Relaxed surfaces of Hf8ScSn3B12 (P-3m1)

Miller indices refer to the conventional cell with roughly a = 6.3 Å, c = 17.7 Å. A slab's termination, or an adsorbate's site, needn't be the most stable one. Unless it was free, the lattice is the bulk crystal's, which may come from another functional.

A (0001) slab (24 B, 16 Hf, 2 Sc and 6 Sn atoms), relaxed in r2SCAN:
48
Lattice="6.3081 0 0 -3.154 5.463 0 0 0 31.3371" pbc="T T F"
Sc 3.154 1.821 7.778
Sn 0 1.821 7.968
Sn -1.577 4.552 7.968
Sn 1.577 4.552 7.968
Hf 0 0 10.521
Hf 3.154 0.003 10.515
Hf 1.579 2.73 10.515
Hf 4.729 2.73 10.515
B 1.577 0.91 12.188
B 4.731 0.91 12.188
B 0 1.822 12.197
B 3.154 1.821 12.199
B 0 3.642 12.18
B 3.154 3.642 12.188
B -1.576 4.552 12.197
B 1.576 4.552 12.197
Hf 0 0 13.924
Hf -1.575 2.732 13.925
Hf 1.575 2.732 13.925
Hf 0 5.461 13.925
B 1.577 0.911 15.666
B 4.731 0.911 15.666
B 0 1.821 15.671
B 3.154 1.821 15.67
B 0 3.642 15.667
B 3.154 3.642 15.666
B -1.577 4.552 15.671
B 1.577 4.552 15.671
Hf 0 0 17.413
Hf 3.154 0.002 17.412
Hf 1.579 2.731 17.412
Hf 4.729 2.731 17.412
B 1.578 0.911 19.14
B 4.73 0.911 19.14
B 0 1.821 19.149
B 0 3.642 19.138
B 3.154 3.641 19.14
B -1.577 4.553 19.149
B 1.577 4.553 19.149
B 3.154 1.821 19.158
Hf 0 0 20.816
Hf -1.575 2.733 20.822
Hf 1.575 2.733 20.822
Hf 0 5.46 20.822
Sn 1.577 0.911 23.369
Sn 4.731 0.911 23.369
Sn 3.154 3.642 23.369
Sc 0 3.642 23.559

A (0001) slab with H added as an adsorbate (24 B, 1 H, 16 Hf, 2 Sc and 6 Sn atoms), relaxed in r2SCAN with the first 40 atoms held:
49
Lattice="6.3081 0 0 -3.154 5.463 0 0 0 31.3371" pbc="T T F"
Sc 3.154 1.821 6.528
Sn 0 1.821 6.718
Sn -1.577 4.552 6.718
Sn 1.577 4.552 6.718
Hf 0 0 9.271
Hf 3.154 0.003 9.265
Hf 1.579 2.73 9.265
Hf 4.729 2.73 9.265
B 1.577 0.91 10.938
B 4.731 0.91 10.938
B 0 1.822 10.947
B 3.154 1.821 10.949
B 0 3.642 10.93
B 3.154 3.642 10.938
B -1.576 4.552 10.947
B 1.576 4.552 10.947
Hf 0 0 12.674
Hf -1.575 2.732 12.675
Hf 1.575 2.732 12.675
Hf 0 5.461 12.675
B 1.577 0.911 14.416
B 4.731 0.911 14.416
B 0 1.821 14.421
B 3.154 1.821 14.42
B 0 3.642 14.417
B 3.154 3.642 14.416
B -1.577 4.552 14.421
B 1.577 4.552 14.421
Hf 0 0 16.163
Hf 3.154 0.002 16.162
Hf 1.579 2.731 16.162
Hf 4.729 2.731 16.162
B 1.578 0.911 17.89
B 4.73 0.911 17.89
B 0 1.821 17.899
B 3.154 1.821 17.908
B 0 3.642 17.888
B 3.154 3.641 17.89
B -1.577 4.553 17.899
B 1.577 4.553 17.899
Hf -1.564 2.741 19.545
Hf 1.572 2.742 19.577
Hf -0.006 5.457 19.598
Hf 3.148 5.45 19.581
Sn 4.85 1.007 22.023
Sn 1.558 0.912 22.093
Sn 3.27 3.633 22.074
Sc 0.157 3.741 22.347
H 1.416 5.078 23.293

A (0001) slab with H added as an adsorbate (24 B, 1 H, 16 Hf, 2 Sc and 6 Sn atoms), relaxed in r2SCAN with the first 40 atoms held:
49
Lattice="6.3081 0 0 -3.154 5.463 0 0 0 31.3371" pbc="T T F"
Sc 3.154 1.821 6.528
Sn 0 1.821 6.718
Sn -1.577 4.552 6.718
Sn 1.577 4.552 6.718
Hf 0 0 9.271
Hf 3.154 0.003 9.265
Hf 1.579 2.73 9.265
Hf 4.729 2.73 9.265
B 1.577 0.91 10.938
B 4.731 0.91 10.938
B 0 1.822 10.947
B 3.154 1.821 10.949
B 0 3.642 10.93
B 3.154 3.642 10.938
B -1.576 4.552 10.947
B 1.576 4.552 10.947
Hf 0 0 12.674
Hf -1.575 2.732 12.675
Hf 1.575 2.732 12.675
Hf 0 5.461 12.675
B 1.577 0.911 14.416
B 4.731 0.911 14.416
B 0 1.821 14.421
B 3.154 1.821 14.42
B 0 3.642 14.417
B 3.154 3.642 14.416
B -1.577 4.552 14.421
B 1.577 4.552 14.421
Hf 0 0 16.163
Hf 3.154 0.002 16.162
Hf 1.579 2.731 16.162
Hf 4.729 2.731 16.162
B 1.578 0.911 17.89
B 4.73 0.911 17.89
B 0 1.821 17.899
B 3.154 1.821 17.908
B 0 3.642 17.888
B 3.154 3.641 17.89
B -1.577 4.553 17.899
B 1.577 4.553 17.899
Hf 0 0 19.584
Hf 3.154 0.006 19.59
Hf 1.582 2.728 19.59
Hf 4.726 2.728 19.59
H 3.154 1.821 20.429
Sn 1.498 0.865 22.186
Sn 4.81 0.865 22.186
Sn 3.154 3.733 22.186
Sc 0 3.642 22.298

A (0001) slab with CO added as an adsorbate (24 B, 1 C, 16 Hf, 1 O, 2 Sc and 6 Sn atoms), relaxed in r2SCAN with the first 40 atoms held:
50
Lattice="6.3081 0 0 -3.154 5.463 0 0 0 31.3371" pbc="T T F"
Sc 3.154 1.821 6.528
Sn 0 1.821 6.718
Sn -1.577 4.552 6.718
Sn 1.577 4.552 6.718
Hf 0 0 9.271
Hf 3.154 0.003 9.265
Hf 1.579 2.73 9.265
Hf 4.729 2.73 9.265
B 1.577 0.91 10.938
B 4.731 0.91 10.938
B 0 1.822 10.947
B 3.154 1.821 10.949
B 0 3.642 10.93
B 3.154 3.642 10.938
B -1.576 4.552 10.947
B 1.576 4.552 10.947
Hf 0 0 12.674
Hf -1.575 2.732 12.675
Hf 1.575 2.732 12.675
Hf 0 5.461 12.675
B 1.577 0.911 14.416
B 4.731 0.911 14.416
B 0 1.821 14.421
B 3.154 1.821 14.42
B 0 3.642 14.417
B 3.154 3.642 14.416
B -1.577 4.552 14.421
B 1.577 4.552 14.421
Hf 0 0 16.163
Hf 3.154 0.002 16.162
Hf 1.579 2.731 16.162
Hf 4.729 2.731 16.162
B 1.578 0.911 17.89
B 4.73 0.911 17.89
B 0 1.821 17.899
B 3.154 1.821 17.908
B 0 3.642 17.888
B 3.154 3.641 17.89
B -1.577 4.553 17.899
B 1.577 4.553 17.899
Hf 0.003 0.001 19.571
Hf 3.153 0 19.572
Hf 1.577 2.731 19.572
Hf 4.73 2.731 19.578
Sn 1.613 0.931 22.085
Sn 4.737 0.901 22.097
Sn 3.149 3.651 22.097
Sc -0.018 3.631 22.411
C -0.955 3.092 24.437
O -1.35 2.864 25.481
